Relaxed structures from a DFT study of these cases:
- N on O's site with added F near the interface of amorphous Al2O3 on amorphous InGaZnO4
- N on O's site near the interface of amorphous Al2O3 on amorphous InGaZnO4

They can include metastable forms and reference structures, such as a clean host or a free molecule. Learned potentials proposed many of the starting structures, and made any amorphous part.

A periodic cell (Al52FGa20In20NO157Zn20, charge +2, net moment 2 μB), relaxed in r2SCAN:
271
Lattice="11 0 0 0 11 0 0 0 25.6374" pbc="T T T"
Ga 8.346 3.78 0.321
O 7.633 9.482 0.258
O 0.326 9.931 0.28
In 2.629 3.965 0.488
Zn 6.984 0.259 0.643
Zn 3.591 0.535 0.667
O 5.756 7.191 0.692
Ga 5.751 5.304 1.093
In 10.986 6.158 1.145
In 3.615 7.51 1.109
O 1.428 7.723 1.149
In 9.466 9.087 1.105
O 5.913 3.228 1.189
O 9.015 5.345 1.151
O 3.896 5.38 1.356
O 3.139 2.211 1.619
O 9.133 2.668 1.594
Zn 0.036 2.916 1.645
O 3.408 9.811 1.593
O 0.489 1 1.782
Zn 1.534 9.638 1.861
O 0.981 4.508 2.175
O 5.891 0.283 2.328
O 8.909 10.598 2.518
Ga 5.849 2.103 2.578
O 9.727 7.558 2.627
O 6.463 5.526 2.897
Zn 8.565 5.812 3.037
Ga 10.47 0.322 3.136
O 4.329 7.717 3.12
Ga 2.864 2.019 3.402
Zn 8.839 2.871 3.469
In 4.42 9.887 3.452
O 0.512 9.754 3.556
O 1.173 6.785 3.771
O 7.189 2.055 3.866
O 4.618 2.688 3.882
Ga 1.452 4.926 3.922
Zn 5.037 4.671 3.958
Ga 10.854 8.025 4.037
O 3.051 0.359 4.128
In 7.471 10.907 4.127
In 6.129 7.285 4.239
O 9.421 4.473 4.32
O 6.193 9.318 4.349
O 1.704 3.032 4.367
Zn 2.977 7.179 4.388
O 10.137 1.494 4.524
O 3.285 5.212 4.601
Zn 1.795 10.206 5.023
O 8.004 6.809 5.063
O 3.081 8.831 5.345
Ga 5.633 2.336 5.489
Zn 10.976 3.123 5.499
O 6.223 4.104 5.578
O 8.805 10.113 5.579
O 6.313 0.716 5.841
O 0.853 4.944 5.809
O 10.776 8.191 5.9
In 8.337 4.868 6.06
O 5.153 6.799 6.077
In 2.73 4.05 6.341
In 9.808 0.662 6.538
O 4.032 2.345 6.648
In 8.692 8.229 6.58
O 0.886 10.8 6.668
Zn 0.3 6.465 6.765
O 9.5 2.877 6.954
Zn 2.437 1.04 7.148
O 1.32 2.649 7.133
Zn 5.636 5.279 7.12
In 3.904 8.026 7.146
O 9.45 6.254 7.416
Ga 0.764 9.165 7.61
In 6.37 10.763 7.632
O 1.772 7.512 7.679
O 4.394 9.955 7.693
O 7.196 8.842 7.929
O 7.253 4.596 7.992
O 8.36 0.528 8.101
O 4.006 4.627 8.057
In 7.957 2.624 8.547
Ga 4.351 2.689 8.553
O 10.125 9.072 8.584
O 5.982 1.813 8.666
In 0.118 3.167 8.741
O 3.223 1.126 9.016
Zn 8.646 5.509 9.047
O 4.804 7.161 9.147
O 1.969 9.675 9.086
O 10.831 1.146 9.233
Ga 3.778 10.292 9.414
O 9.37 3.818 9.706
Zn 1.808 7.718 9.679
In 6.457 8.32 9.79
Zn 1.461 0.495 9.922
O 1.589 4.007 9.945
Ga 4.237 5.432 9.9
In 9.311 10.968 9.947
Ga 9.739 7.971 10.065
O 5.581 10.332 10.075
O 8.109 6.99 10.196
O 4.373 3.514 10.29
O 0.159 6.924 10.419
Zn 6.079 1.282 10.592
O 8.002 1.548 10.573
O 2.843 6.503 10.792
Ga 2.757 3.073 11.136
O 9.141 9.328 11.237
O 3.307 9.309 11.324
F 0.574 10.171 11.265
O 2.055 1.441 11.527
In 1.008 5.321 11.563
O 5.273 5.923 11.627
Ga 4.202 7.534 11.661
In 9.115 2.842 11.765
Zn 7.432 6.245 11.963
O 5.846 8.45 12.039
O 5.145 1.225 12.258
O 10.954 3.578 12.29
Zn 5.099 10.303 12.296
O 8.092 4.55 12.408
O 2.741 4.278 12.514
Ga 1.785 9.569 12.524
O 10.039 1.065 12.74
Ga 0.838 1.455 12.905
Ga 9.629 8.949 13.021
Zn 4.441 4.762 13.117
O 0.49 8.348 13.234
O 8.232 7.67 13.257
O 0.444 5.674 13.564
O 3.683 7.777 13.593
Ga 5.906 2.016 13.701
O 7.755 2.183 13.772
Ga 6.66 8.414 13.838
N 3.381 9.082 13.78
O 1.546 10.885 13.792
O 5.859 3.85 13.955
Al 0.072 4.03 14.106
Al 7.751 4.053 14.065
O 6.26 10.179 14.094
O 1.011 2.533 14.323
Al 0.639 7.076 14.522
O 9.49 9.916 14.566
In 9.306 1.064 14.779
O 9.429 3.799 14.838
O 7.47 5.575 15.024
O 3.232 9.246 15.112
O 4.164 5.67 15.286
O 5.737 7.593 15.305
O 5.334 1.439 15.391
O 2.051 6.818 15.51
Al 3.784 7.407 15.515
Al 1.873 10.533 15.507
O 10.254 7.273 15.567
Al 6.218 10.926 15.704
O 3.096 3.402 15.824
Al 5.853 5.636 15.826
O 0.7 4.314 15.98
Al 2.463 5.055 16.004
Al 8.701 6.479 15.991
Al 1.432 2.541 16.065
Al 9.84 8.986 16.071
O 7.865 0.304 16.236
O 2.265 1.002 16.273
O 8.206 8.214 16.333
O 0.526 9.662 16.279
O 10.555 1.887 16.439
Al 4.605 2.752 16.423
Al 9.796 3.56 16.669
O 5.779 4.069 16.759
O 5.555 9.721 16.803
Al 6.565 8.193 16.972
O 8.093 2.816 17.248
O 8.95 5.157 17.168
O 3.944 7.667 17.33
O 6.639 6.357 17.393
Al 7.3 4.342 17.639
O 2.785 10.155 17.645
Al 7.925 1.158 17.793
O 2.508 5.261 17.779
O 4.312 1.926 17.932
Al 4.238 9.319 17.906
O 1.567 2.6 18.022
Al 1.037 9.602 18.017
Al 2.659 1.046 18.133
Al 2.733 6.871 18.398
O 10.353 3.53 18.475
O 1.39 7.969 18.523
O 10.205 9.12 18.456
O 6.505 0.526 18.638
Al 10.922 1.804 18.643
Al 1.191 4.319 18.638
O 6.779 8.491 18.729
O 0.922 0.215 18.784
O 9.364 0.826 18.75
O 0.157 5.763 18.881
Al 9.497 5.062 19.221
Al 7.237 6.771 19.173
O 7.517 4.752 19.345
O 8.98 6.852 19.32
Al 10.723 7.458 19.257
Al 5.144 1.514 19.482
Al 9.517 10.301 19.633
O 4.589 9.335 19.661
Al 6.42 9.965 19.818
O 3.358 0.877 19.884
O 3.484 6.735 19.973
O 1.925 4.246 20.331
O 0.5 1.921 20.42
O 5.979 6.384 20.368
O 6.029 2.803 20.453
O 8.04 10.179 20.508
Al 1.032 0.199 20.696
Al 6.187 4.621 20.816
Al 4.888 7.758 20.786
O 2.114 9.751 20.842
O 5.599 0.355 20.88
O 9.813 4.726 20.943
O 0.156 7.495 20.982
O 10.503 10.358 21.049
Al 3.795 10.476 20.966
Al 2.982 5.469 21.092
Al 1.336 3 21.475
O 6.251 8.782 21.464
O 4.417 4.575 21.649
Al 6.646 1.662 21.831
Al 0.086 5.806 21.816
Al 1.704 8.183 21.787
O 3.654 8.243 22.035
Al 7.641 9.622 22.145
O 1.851 6.285 22.17
O 8.316 2.349 22.26
O 7.233 4.862 22.315
Al 8.92 4.204 22.399
O 1.043 0.486 22.506
O 2.732 2.468 22.505
O 0.464 3.973 22.632
O 3.904 10.937 22.767
Al 4.188 3.372 22.93
Al 10.655 10.258 22.859
O 7.019 0.103 23.003
O 9.113 9.093 22.99
O 5.658 2.408 23.131
O 9.826 5.965 23.093
Al 2.503 0.862 23.307
O 0.811 8.876 23.286
O 5.072 6.442 23.617
Al 6.63 5.772 23.724
Al 4.189 7.911 23.666
Al 5.388 10.828 23.748
Al 9.322 7.484 23.779
Al 8.767 1.743 23.884
O 10.058 0.544 24.188
O 9.36 3.563 24.22
O 7.625 7.181 24.211
Al 0.152 3.937 24.334
O 5.41 9.127 24.273
O 4.118 3.492 24.695
O 2.871 8.051 24.791
O 2.181 0.535 24.965
Al 5.766 2.649 25.028
Al 1.092 8.419 25.03
O 6.752 4.623 25.115
O 5.238 0.82 25.227
O 7.55 1.957 25.179
O 1.046 5.158 25.209
O 10.307 7.685 25.25
Al 6.609 8.23 25.234
O 0.628 2.586 25.36
Al 0.489 0.754 25.528

A periodic cell (Al52FGa20In20NO157Zn20, charge +2, net moment 2 μB), relaxed in r2SCAN:
271
Lattice="11 0 0 0 11 0 0 0 25.6374" pbc="T T T"
O 7.584 9.495 0.23
O 0.281 9.934 0.242
Ga 8.304 3.758 0.308
In 2.582 3.957 0.494
Zn 6.964 0.273 0.65
Zn 3.562 0.55 0.656
O 5.718 7.195 0.653
In 9.423 9.097 1.043
Ga 5.706 5.312 1.062
O 8.996 5.319 1.104
In 3.586 7.513 1.052
O 1.4 7.735 1.14
O 5.87 3.241 1.174
In 10.969 6.149 1.157
O 3.853 5.388 1.334
O 3.114 2.207 1.631
O 9.085 2.649 1.6
Zn 10.983 2.903 1.623
O 3.369 9.825 1.572
O 0.441 0.987 1.746
Zn 1.495 9.673 1.812
O 0.952 4.458 2.174
O 5.861 0.284 2.345
O 9.663 7.549 2.529
O 8.824 10.611 2.458
Ga 5.814 2.113 2.554
O 6.42 5.547 2.856
Zn 8.489 5.805 2.951
O 4.335 7.702 3.047
Ga 10.393 0.315 3.079
Ga 2.86 2.003 3.413
In 4.319 9.882 3.443
Zn 8.862 2.862 3.49
O 0.427 9.739 3.471
O 1.073 6.69 3.693
O 7.164 2.097 3.83
O 4.609 2.675 3.88
Zn 4.995 4.68 3.918
Ga 10.791 7.989 3.925
Ga 1.361 4.851 3.955
In 7.412 10.908 4.095
O 2.962 0.357 4.169
Zn 2.902 7.096 4.173
In 6.081 7.316 4.214
O 9.418 4.515 4.251
O 1.682 2.99 4.381
O 6.066 9.37 4.432
O 10.137 1.466 4.496
O 3.229 5.172 4.558
O 7.968 6.849 4.954
O 2.959 8.819 5.044
Zn 1.625 10.186 4.983
O 8.832 10.071 5.443
Ga 5.742 2.385 5.451
O 6.181 4.203 5.513
Zn 0.12 2.951 5.627
O 10.739 8.131 5.739
O 6.598 0.854 5.907
O 0.881 4.88 5.89
In 8.344 4.958 5.939
O 5.066 6.806 6.041
In 2.81 3.963 6.321
In 9.82 0.53 6.492
In 8.739 8.217 6.478
O 4.156 2.233 6.578
Zn 0.331 6.52 6.658
O 0.919 10.733 6.724
In 3.859 8.229 6.806
O 9.758 2.61 7.039
Zn 2.694 0.871 7.083
O 1.519 2.496 7.169
Zn 5.701 5.306 7.171
O 9.459 6.299 7.346
O 4.214 10.177 7.393
O 1.839 7.675 7.568
O 7.066 8.79 7.585
In 6.424 10.806 7.629
O 7.496 4.404 7.765
Ga 0.865 9.292 7.894
O 4.052 4.426 8.006
O 8.479 0.395 8.149
In 8.105 2.539 8.508
Ga 4.426 2.578 8.504
O 6.108 1.831 8.627
O 10.166 9.017 8.58
In 0.245 2.986 8.77
Zn 8.65 5.477 8.97
O 5.853 6.155 8.965
O 3.36 1.035 9.084
Ga 3.971 10.175 9.267
In 6.472 8.094 9.399
O 2.007 9.657 9.376
O 0.005 1.02 9.454
Zn 2.098 7.475 9.518
O 4.29 8.326 9.62
O 9.468 3.793 9.661
O 5.869 10.352 9.745
Ga 4.576 5.162 9.842
O 1.658 3.864 9.976
In 9.364 10.973 10.032
Zn 1.677 0.437 10.128
O 8.285 7.072 10.138
Ga 9.963 7.924 10.095
O 4.517 3.337 10.309
O 0.405 6.871 10.368
O 3.128 6.18 10.482
Zn 6.138 1.219 10.556
O 8.067 1.546 10.581
Ga 2.866 3.01 11.155
Ga 4.379 7.459 11.317
O 9.699 9.361 11.28
In 1.126 5.254 11.567
O 5.487 5.961 11.641
O 2.112 1.438 11.671
In 9.153 2.883 11.761
Zn 7.507 6.308 11.914
F 3.109 9.974 11.922
O 5.226 1.286 12.243
O 10.957 3.631 12.306
O 5.505 8.607 12.252
O 8.148 4.612 12.405
O 2.835 4.247 12.496
N 2.837 7.536 12.641
Zn 5.037 10.446 12.598
O 10.067 1.068 12.739
Ga 0.872 1.394 13.016
Zn 4.51 4.857 13.045
O 8.116 7.834 13.126
Ga 9.619 8.991 13.099
Ga 1.995 9.305 13.315
O 0.385 8.338 13.439
O 3.403 6.86 13.519
O 0.518 5.677 13.591
Ga 5.937 2.107 13.71
O 7.782 2.261 13.77
Ga 6.542 8.466 13.85
O 5.87 3.94 13.962
O 1.433 10.889 13.99
Al 0.059 4.057 14.112
Al 7.771 4.152 14.068
O 6.288 10.266 14.163
O 0.997 2.578 14.351
O 9.42 9.974 14.606
Al 0.529 7.01 14.663
In 9.299 1.107 14.805
O 9.421 3.865 14.86
O 3.035 9.163 14.923
O 7.432 5.663 15.037
O 5.643 7.667 15.301
O 5.326 1.525 15.386
O 4.102 5.769 15.542
Al 3.649 7.54 15.541
O 1.942 6.831 15.654
O 10.125 7.273 15.651
Al 1.969 10.464 15.706
Al 6.193 0.011 15.754
O 3.062 3.449 15.86
Al 5.805 5.702 15.866
Al 1.411 2.568 16.091
O 0.656 4.335 16.054
Al 2.454 5.1 16.099
Al 8.557 6.548 16.137
Al 9.783 9.032 16.088
O 7.843 0.355 16.27
O 2.267 1.05 16.314
Al 4.576 2.809 16.441
O 8.127 8.325 16.366
O 0.45 9.688 16.36
O 10.533 1.92 16.463
Al 9.809 3.616 16.683
O 5.773 4.11 16.779
O 5.475 9.811 16.825
Al 6.476 8.283 16.977
O 8.899 5.169 17.217
O 8.088 2.827 17.268
O 6.661 6.445 17.373
O 3.897 7.746 17.373
O 2.699 10.168 17.605
Al 7.281 4.319 17.665
Al 7.907 1.186 17.826
O 4.293 1.969 17.946
O 2.471 5.285 17.869
Al 4.172 9.385 17.93
O 1.531 2.635 18.064
Al 0.943 9.62 18.08
Al 2.621 1.11 18.154
Al 2.694 6.918 18.422
O 10.319 3.557 18.508
O 10.153 9.14 18.547
O 1.345 8.003 18.595
O 6.478 0.561 18.663
Al 10.888 1.834 18.665
Al 1.135 4.355 18.669
O 6.706 8.541 18.745
O 0.889 0.246 18.822
O 9.335 0.855 18.791
O 0.096 5.798 18.904
Al 9.444 5.089 19.234
Al 7.184 6.823 19.174
O 8.921 6.881 19.339
Al 10.668 7.483 19.3
O 7.456 4.778 19.357
Al 5.111 1.545 19.493
O 4.531 9.386 19.679
Al 9.465 10.335 19.677
Al 6.371 10.005 19.838
O 3.334 0.899 19.883
O 3.448 6.774 19.998
O 1.869 4.285 20.362
O 5.935 6.42 20.37
O 0.454 1.949 20.451
O 5.987 2.833 20.461
O 7.986 10.212 20.537
Al 0.973 0.231 20.727
Al 6.145 4.652 20.809
Al 4.842 7.793 20.787
O 5.562 0.389 20.902
O 2.057 9.789 20.86
O 9.768 4.742 20.953
O 0.095 7.51 21.024
Al 3.742 10.502 20.984
Al 2.944 5.5 21.103
O 10.448 10.394 21.089
Al 1.298 3.028 21.491
O 6.2 8.814 21.481
O 4.377 4.598 21.652
Al 6.605 1.69 21.828
Al 0.054 5.811 21.83
Al 1.656 8.206 21.792
O 3.608 8.296 22.03
O 1.819 6.318 22.186
Al 7.596 9.641 22.165
O 8.272 2.367 22.251
O 7.189 4.88 22.311
Al 8.873 4.221 22.401
O 0.996 0.51 22.538
O 2.696 2.486 22.506
O 0.437 4.006 22.645
O 3.865 10.967 22.779
Al 4.148 3.391 22.928
Al 10.61 10.271 22.882
O 6.995 0.131 23.026
O 9.069 9.102 23.005
O 5.617 2.424 23.134
O 9.785 5.955 23.108
Al 2.465 0.888 23.317
O 0.77 8.895 23.287
O 5.03 6.472 23.6
Al 4.15 7.942 23.647
Al 6.583 5.787 23.714
Al 5.354 10.857 23.75
Al 9.284 7.483 23.77
Al 8.711 1.742 23.869
O 10.002 0.552 24.197
O 9.319 3.559 24.213
O 7.585 7.191 24.197
Al 0.103 3.961 24.337
O 5.363 9.153 24.267
O 4.069 3.5 24.694
O 2.828 8.065 24.769
O 2.147 0.551 24.973
Al 5.723 2.668 25.02
Al 1.047 8.415 25.015
O 6.702 4.629 25.098
O 5.21 0.837 25.237
O 7.51 1.974 25.179
O 1.013 5.17 25.216
O 10.278 7.676 25.234
Al 6.565 8.244 25.206
O 0.593 2.598 25.344
Al 0.444 0.766 25.503

A periodic cell (Al52FGa20In20NO157Zn20, charge +1, net moment 1 μB), relaxed in r2SCAN:
271
Lattice="11 0 0 0 11 0 0 0 25.6374" pbc="T T T"
O 7.58 9.488 0.246
Ga 8.28 3.746 0.323
O 0.273 9.929 0.256
In 2.567 3.954 0.506
Zn 6.923 0.258 0.646
Zn 3.552 0.54 0.671
O 5.697 7.193 0.657
Ga 5.696 5.312 1.079
O 8.972 5.32 1.086
In 10.95 6.14 1.146
In 3.569 7.51 1.09
O 1.383 7.726 1.137
In 9.418 9.092 1.08
O 5.878 3.233 1.186
O 3.842 5.384 1.336
O 3.103 2.203 1.629
O 9.067 2.648 1.615
Zn 10.97 2.895 1.647
O 3.376 9.804 1.578
O 0.421 0.979 1.764
Zn 1.5 9.661 1.824
O 0.935 4.466 2.174
O 5.854 0.28 2.332
O 9.69 7.518 2.538
O 8.856 10.566 2.535
Ga 5.847 2.1 2.57
O 6.419 5.554 2.864
Zn 8.477 5.792 2.946
Ga 10.427 0.291 3.138
O 4.336 7.698 3.088
Ga 2.887 1.996 3.419
Zn 8.888 2.828 3.525
O 0.467 9.715 3.495
In 4.348 9.874 3.456
O 1.152 6.703 3.713
O 7.183 2.063 3.857
O 4.634 2.66 3.885
Zn 5.023 4.667 3.948
Ga 10.826 7.955 3.935
Ga 1.389 4.855 3.953
O 2.967 0.334 4.139
O 9.394 4.522 4.227
In 7.469 10.904 4.189
Zn 2.961 7.108 4.326
In 6.086 7.322 4.273
O 1.688 2.984 4.351
O 6.107 9.379 4.424
O 10.137 1.444 4.54
O 3.254 5.157 4.573
O 7.974 6.874 4.999
Zn 1.675 10.148 5.013
O 3.058 8.836 5.164
Ga 5.762 2.371 5.485
O 6.193 4.195 5.529
Zn 0.158 2.887 5.633
O 8.861 10.081 5.567
O 10.761 8.101 5.738
O 0.882 4.851 5.874
In 8.355 4.971 5.936
O 6.637 0.857 5.979
O 5.059 6.809 6.087
In 2.819 3.967 6.33
O 4.151 2.24 6.554
In 8.784 8.215 6.578
In 9.858 0.493 6.664
Zn 0.361 6.496 6.668
O 0.948 10.71 6.737
In 3.951 8.26 6.979
Zn 2.741 0.826 7.12
O 9.784 2.59 7.065
O 1.539 2.477 7.163
Zn 5.721 5.321 7.219
O 9.489 6.254 7.338
O 4.242 10.246 7.492
O 1.875 7.618 7.568
O 7.064 8.789 7.659
In 6.459 10.824 7.736
O 7.514 4.406 7.759
Ga 0.887 9.23 7.864
O 4.059 4.439 8.018
O 8.507 0.396 8.331
Ga 4.396 2.601 8.479
In 8.122 2.552 8.504
O 10.178 8.873 8.458
O 6.099 1.893 8.58
In 0.281 2.991 8.772
Zn 8.634 5.503 8.966
O 5.929 6.135 9.033
O 3.34 1.095 9.093
O 10.986 1.018 9.428
O 1.969 9.628 9.36
Ga 3.985 10.207 9.414
Zn 2.083 7.455 9.526
In 6.52 8.128 9.517
O 4.339 8.3 9.483
O 9.513 3.84 9.646
O 5.89 10.444 9.85
Ga 4.629 5.162 9.912
O 1.682 3.848 10
Zn 1.671 0.432 10.079
Ga 9.984 7.95 10.063
O 8.327 7.067 10.162
O 4.552 3.317 10.321
In 9.366 0.197 10.375
O 0.409 6.885 10.42
Zn 6.035 1.479 10.527
O 3.127 6.161 10.47
O 7.972 1.748 10.614
Ga 2.902 2.998 11.18
Ga 4.372 7.474 11.253
O 9.694 9.362 11.27
F 3.56 10.209 11.344
O 2.094 1.434 11.643
In 1.178 5.256 11.576
In 9.148 3.051 11.705
O 5.441 5.941 11.665
Zn 7.45 6.346 11.898
O 5.842 8.534 11.974
Zn 5.372 10.424 12.244
O 5.241 1.324 12.251
O 10.989 3.598 12.321
O 8.155 4.691 12.445
O 10.017 1.03 12.508
O 2.838 4.225 12.535
N 3.131 7.97 12.583
Ga 0.811 1.394 12.92
Ga 9.645 8.942 13.082
Zn 4.405 5.047 13.21
O 8.184 7.773 13.197
Ga 2.001 9.263 13.357
O 3.521 7.126 13.537
O 0.383 8.299 13.472
O 0.516 5.644 13.597
Ga 5.9 2.161 13.701
O 7.766 2.28 13.772
Ga 6.563 8.425 13.788
O 1.432 10.877 13.897
O 5.851 3.985 13.966
Al 0.036 4.033 14.125
Al 7.743 4.167 14.077
O 6.266 10.216 14.076
O 0.811 2.447 14.375
O 9.433 10.01 14.55
Al 0.514 6.973 14.674
In 9.266 1.131 14.774
O 9.393 3.859 14.871
O 2.948 9.184 15.031
O 7.424 5.657 15.06
O 5.648 7.648 15.259
O 5.305 1.52 15.366
O 4.073 5.732 15.425
Al 3.591 7.528 15.439
O 1.909 6.79 15.681
O 10.111 7.274 15.662
Al 1.897 10.476 15.684
Al 6.156 10.982 15.665
O 3.019 3.414 15.822
Al 5.777 5.7 15.83
O 0.638 4.303 16.02
Al 9.753 9.044 16.03
Al 1.356 2.543 16.091
Al 2.427 5.072 16.074
Al 8.541 6.554 16.145
O 7.798 0.351 16.223
O 2.218 1.037 16.312
Al 4.542 2.791 16.424
O 8.111 8.34 16.353
O 0.388 9.726 16.369
O 10.472 1.905 16.502
Al 9.75 3.598 16.692
O 5.712 4.121 16.781
O 5.449 9.806 16.779
Al 6.448 8.28 16.941
O 8.874 5.166 17.223
O 8.031 2.828 17.261
O 3.886 7.718 17.319
O 6.638 6.442 17.359
O 2.666 10.179 17.648
Al 7.234 4.332 17.654
Al 7.862 1.17 17.791
O 2.457 5.253 17.849
O 4.253 1.961 17.936
Al 4.141 9.364 17.883
O 1.495 2.624 18.056
Al 0.913 9.617 18.087
Al 2.585 1.092 18.157
Al 2.675 6.904 18.372
O 10.283 3.552 18.507
O 1.322 7.985 18.56
O 10.146 9.136 18.593
O 6.441 0.553 18.65
Al 10.841 1.825 18.654
Al 1.114 4.342 18.669
O 6.675 8.54 18.717
O 0.843 0.246 18.83
O 9.282 0.847 18.781
O 0.077 5.786 18.906
Al 9.415 5.085 19.228
Al 7.156 6.828 19.159
O 7.423 4.777 19.35
O 8.895 6.877 19.328
Al 10.651 7.478 19.295
Al 5.081 1.542 19.482
O 4.499 9.38 19.651
Al 9.437 10.339 19.685
Al 6.338 10.001 19.816
O 3.295 0.91 19.89
O 3.415 6.769 19.967
O 1.851 4.272 20.357
O 5.905 6.42 20.356
O 0.418 1.952 20.45
O 5.96 2.829 20.456
O 7.95 10.2 20.526
Al 0.941 0.234 20.73
Al 6.121 4.652 20.803
Al 4.805 7.792 20.764
O 5.528 0.384 20.888
O 2.026 9.786 20.857
O 9.738 4.743 20.951
O 0.073 7.507 21.02
Al 3.714 10.502 20.967
Al 2.92 5.5 21.085
O 10.409 10.415 21.106
Al 1.275 3.022 21.491
O 6.164 8.808 21.465
O 4.351 4.597 21.644
Al 6.577 1.684 21.825
Al 0.027 5.809 21.828
Al 1.632 8.202 21.791
O 3.581 8.277 22.026
O 1.794 6.309 22.175
Al 7.562 9.631 22.154
O 8.247 2.361 22.253
O 7.165 4.88 22.307
Al 8.849 4.218 22.402
O 0.978 0.511 22.542
O 2.673 2.487 22.513
O 0.408 3.999 22.643
O 3.839 10.957 22.771
Al 4.126 3.397 22.931
Al 10.585 10.272 22.891
O 6.96 0.123 23.01
O 9.036 9.098 23.002
O 5.595 2.427 23.131
O 9.76 5.959 23.106
Al 2.446 0.886 23.323
O 0.748 8.892 23.29
O 5.006 6.459 23.597
Al 4.13 7.93 23.648
Al 6.561 5.781 23.718
Al 5.326 10.847 23.743
Al 9.26 7.484 23.777
Al 8.697 1.744 23.872
O 9.983 0.546 24.203
O 9.298 3.555 24.212
O 7.562 7.185 24.203
Al 0.084 3.946 24.34
O 5.353 9.143 24.262
O 4.052 3.498 24.698
O 2.816 8.062 24.778
O 2.133 0.548 24.98
Al 5.707 2.668 25.024
Al 1.035 8.413 25.021
O 6.678 4.619 25.097
O 5.187 0.833 25.225
O 7.492 1.964 25.177
O 0.998 5.158 25.209
O 10.258 7.681 25.238
Al 6.552 8.243 25.218
O 0.567 2.588 25.356
Al 0.431 0.758 25.524
